Relaxed crystal structures

Pd2HfO6 (P-3m1), relaxed in r2SCAN:
{"group": "P-3m1", "cell": {"a": 3.138, "c": 12.966}, "sites": [["Pd", "2d", "1/3", "2/3", 0.3348], ["Hf", "1a", 0, 0, 0], ["O", "2c", 0, 0, 0.2638], ["O", "2d", "1/3", "2/3", 0.5941], ["O", "2d", "1/3", "2/3", 0.923]]}

Pd2HfO6 (Pnnm), relaxed in r2SCAN:
{"group": "Pnnm", "cell": {"a": 4.61, "b": 4.696, "c": 9.388}, "sites": [["Hf", "2a", 0, 0, 0], ["Pd", "4e", 0, 0, 0.3314], ["O", "4g", 0.2975, 0.3301, 0], ["O", "8h", 0.2857, 0.3172, 0.3329]]}

Pd2HfO6 (Pbcn), relaxed in r2SCAN:
{"group": "Pbcn", "cell": {"a": 13.778, "b": 5.572, "c": 5.184}, "sites": [["Hf", "4c", 0, 0.1698, 0.25], ["Pd", "8d", 0.1726, 0.355, 0.7718], ["O", "8d", 0.0944, 0.3963, 0.4488], ["O", "8d", 0.0789, 0.1138, 0.9212], ["O", "8d", 0.2465, 0.0992, 0.5895]]}

Pd2HfO6 (C2/m), relaxed in r2SCAN:
{"group": "C2/m", "cell": {"a": 14.423, "b": 3.139, "c": 4.722, "beta": 94.57}, "sites": [["Hf", "2a", 0, 0, 0], ["Pd", "4i", 0.6632, 0, 0.5421], ["O", "4i", 0.568, 0, 0.8272], ["O", "4i", 0.0992, 0, 0.3503], ["O", "4i", 0.2355, 0, 0.7216]]}

Pd2HfO6 (Pc), relaxed in r2SCAN:
{"group": "Pc", "cell": {"a": 28.305, "b": 5.364, "c": 5.109, "beta": 91.63}, "sites": [["Hf", "2a", 0.0497, 0.2071, 0.673], ["Hf", "2a", 0.1319, 0.2937, 0.1803], ["Hf", "2a", 0.9515, 0.2944, 0.3305], ["Hf", "2a", 0.8708, 0.2065, 0.8079], ["Pd", "2a", 0.2209, 0.1546, 0.7232], ["Pd", "2a", 0.2996, 0.3507, 0.2364], ["Pd", "2a", 0.3805, 0.1491, 0.7507], ["Pd", "2a", 0.4606, 0.3506, 0.2635], ["Pd", "2a", 0.5411, 0.1494, 0.7761], ["Pd", "2a", 0.6213, 0.3509, 0.2886], ["Pd", "2a", 0.7022, 0.1498, 0.7997], ["Pd", "2a", 0.7808, 0.3448, 0.31], ["O", "2a", 0.0132, 0.0999, 0.3209], ["O", "2a", 0.084, 0.478, 0.4227], ["O", "2a", 0.0957, -0.0265, 0.4524], ["O", "2a", 0.1686, 0.3836, 0.8495], ["O", "2a", 0.1847, 0.1133, 0.3872], ["O", "2a", 0.9878, 0.3994, 0.691], ["O", "2a", 0.9188, 0.9831, 0.5718], ["O", "2a", 0.9041, 0.503, 0.5637], ["O", "2a", 0.8349, 0.1199, 0.4556], ["O", "2a", 0.8152, 0.3786, 0.9792], ["O", "2a", 0.2582, 0.4123, 0.5427], ["O", "2a", 0.261, 0.0948, 0.0473], ["O", "2a", 0.3394, 0.4001, 0.9249], ["O", "2a", 0.3409, 0.1008, 0.4256], ["O", "2a", 0.4205, 0.4034, 0.5745], ["O", "2a", 0.4205, 0.0965, 0.074], ["O", "2a", 0.5005, 0.402, 0.952], ["O", "2a", 0.5013, 0.098, 0.4521], ["O", "2a", 0.5812, 0.4035, 0.5994], ["O", "2a", 0.5812, 0.0963, 0.0997], ["O", "2a", 0.6607, 0.3988, 0.976], ["O", "2a", 0.6625, 0.1003, 0.4752], ["O", "2a", 0.7404, 0.4074, 0.6215], ["O", "2a", 0.7437, 0.0851, 0.1187]]}

Pd2HfO6 (Pmn21), relaxed in r2SCAN:
{"group": "Pmn2_1", "cell": {"a": 3.147, "b": 55.232, "c": 4.625}, "sites": [["Hf", "2a", 0, 0.0228, 0.0014], ["Hf", "2a", 0, 0.9315, 0.0012], ["Hf", "2a", 0, 0.1141, 0.0016], ["Hf", "2a", 0, 0.8403, 0], ["Pd", "2a", 0, 0.2027, -0.0038], ["Pd", "2a", 0, 0.758, -0.0047], ["Pd", "2a", 0, 0.2817, -0.0048], ["Pd", "2a", 0, 0.6786, -0.0049], ["Pd", "2a", 0, 0.3611, -0.005], ["Pd", "2a", 0, 0.5992, -0.005], ["Pd", "2a", 0, 0.4405, -0.005], ["Pd", "2a", 0, 0.5198, -0.005], ["O", "2a", 0, 0.0517, 0.2905], ["O", "2a", 0, 0.9939, 0.7124], ["O", "2a", 0, 0.9604, 0.2904], ["O", "2a", 0, 0.9028, 0.7107], ["O", "2a", 0, 0.1425, 0.2973], ["O", "2a", 0, 0.0853, 0.7114], ["O", "2a", 0, 0.8689, 0.2932], ["O", "2a", 0, 0.8151, 0.663], ["O", "2a", 0, 0.2228, 0.3534], ["O", "2a", 0, 0.1779, 0.6861], ["O", "2a", 0, 0.7786, 0.3499], ["O", "2a", 0, 0.7373, 0.641], ["O", "2a", 0, 0.3024, 0.349], ["O", "2a", 0, 0.2611, 0.6405], ["O", "2a", 0, 0.6993, 0.349], ["O", "2a", 0, 0.6579, 0.6413], ["O", "2a", 0, 0.3818, 0.3489], ["O", "2a", 0, 0.3404, 0.6413], ["O", "2a", 0, 0.6199, 0.3488], ["O", "2a", 0, 0.5785, 0.6412], ["O", "2a", 0, 0.4612, 0.3488], ["O", "2a", 0, 0.4197, 0.6412], ["O", "2a", 0, 0.5406, 0.3488], ["O", "2a", 0, 0.4991, 0.6412]]}

Pd2HfO6 (Pnnm), relaxed in r2SCAN:
{"group": "Pnnm", "cell": {"a": 13.716, "b": 4.658, "c": 3.149}, "sites": [["Hf", "2a", 0, 0, 0], ["Pd", "4g", 0.3277, 0.0044, 0], ["O", "4g", 0.1007, 0.338, 0], ["O", "4g", 0.4259, 0.3196, 0], ["O", "4g", 0.2485, 0.6472, 0]]}

Pd2HfO6 (P-31m), relaxed in r2SCAN:
{"group": "P-31m", "cell": {"a": 5.083, "c": 4.493}, "sites": [["Pd", "2c", "1/3", "2/3", 0], ["Hf", "1b", 0, 0, 0.5], ["O", "6k", 0.3415, 0, 0.2388]]}

Pd2HfO6 (Pmn21), relaxed in r2SCAN:
{"group": "Pmn2_1", "cell": {"a": 3.13, "b": 28.36, "c": 4.722}, "sites": [["Pd", "2a", 0, 0.037, 0], ["Pd", "2a", 0, 0.1983, 0.3263], ["Pd", "2a", 0, 0.7144, 0.9863], ["Pd", "2a", 0, 0.8758, 0.3267], ["Hf", "2a", 0, 0.3682, 0.9852], ["Hf", "2a", 0, 0.544, 0.9844], ["O", "2a", 0, 0.001, 0.3653], ["O", "2a", 0, 0.0847, 0.6862], ["O", "2a", 0, 0.1622, 0.9614], ["O", "2a", 0, 0.2473, 0.636], ["O", "2a", 0, 0.3196, 0.3211], ["O", "2a", 0, 0.4225, 0.6882], ["O", "2a", 0, 0.4895, 0.2805], ["O", "2a", 0, 0.598, 0.6845], ["O", "2a", 0, 0.6671, 0.2991], ["O", "2a", 0, 0.7628, 0.6825], ["O", "2a", 0, 0.8396, 0.9623], ["O", "2a", 0, 0.9235, 0.6404]]}

Pd2HfO6 (Pmn21), relaxed in r2SCAN:
{"group": "Pmn2_1", "cell": {"a": 3.128, "b": 56.669, "c": 4.719}, "sites": [["Pd", "2a", 0, 0.0185, 0.0003], ["Pd", "2a", 0, 0.9379, 0.3261], ["Pd", "2a", 0, 0.0992, 0.326], ["Pd", "2a", 0, 0.8572, 0], ["Pd", "2a", 0, 0.1799, 0], ["Pd", "2a", 0, 0.7764, 0.3261], ["Pd", "2a", 0, 0.2607, 0.3255], ["Pd", "2a", 0, 0.6956, 0.9844], ["Hf", "2a", 0, 0.3458, 0.9832], ["Hf", "2a", 0, 0.6102, 0.9822], ["Hf", "2a", 0, 0.4339, 0.9826], ["Hf", "2a", 0, 0.522, 0.9824], ["O", "2a", 0, 0.0005, 0.3658], ["O", "2a", 0, 0.0424, 0.6859], ["O", "2a", 0, 0.9617, 0.6404], ["O", "2a", 0, 0.9198, 0.9606], ["O", "2a", 0, 0.0812, 0.9605], ["O", "2a", 0, 0.1231, 0.6403], ["O", "2a", 0, 0.881, 0.6858], ["O", "2a", 0, 0.8391, 0.3655], ["O", "2a", 0, 0.1619, 0.3655], ["O", "2a", 0, 0.2038, 0.6858], ["O", "2a", 0, 0.8003, 0.6402], ["O", "2a", 0, 0.7583, 0.9617], ["O", "2a", 0, 0.2426, 0.9607], ["O", "2a", 0, 0.2853, 0.6348], ["O", "2a", 0, 0.7199, 0.6812], ["O", "2a", 0, 0.6719, 0.2967], ["O", "2a", 0, 0.3214, 0.3187], ["O", "2a", 0, 0.3731, 0.6871], ["O", "2a", 0, 0.6373, 0.6833], ["O", "2a", 0, 0.4065, 0.2773], ["O", "2a", 0, 0.5827, 0.2766], ["O", "2a", 0, 0.4614, 0.6888], ["O", "2a", 0, 0.5496, 0.6887], ["O", "2a", 0, 0.4945, 0.276]]}
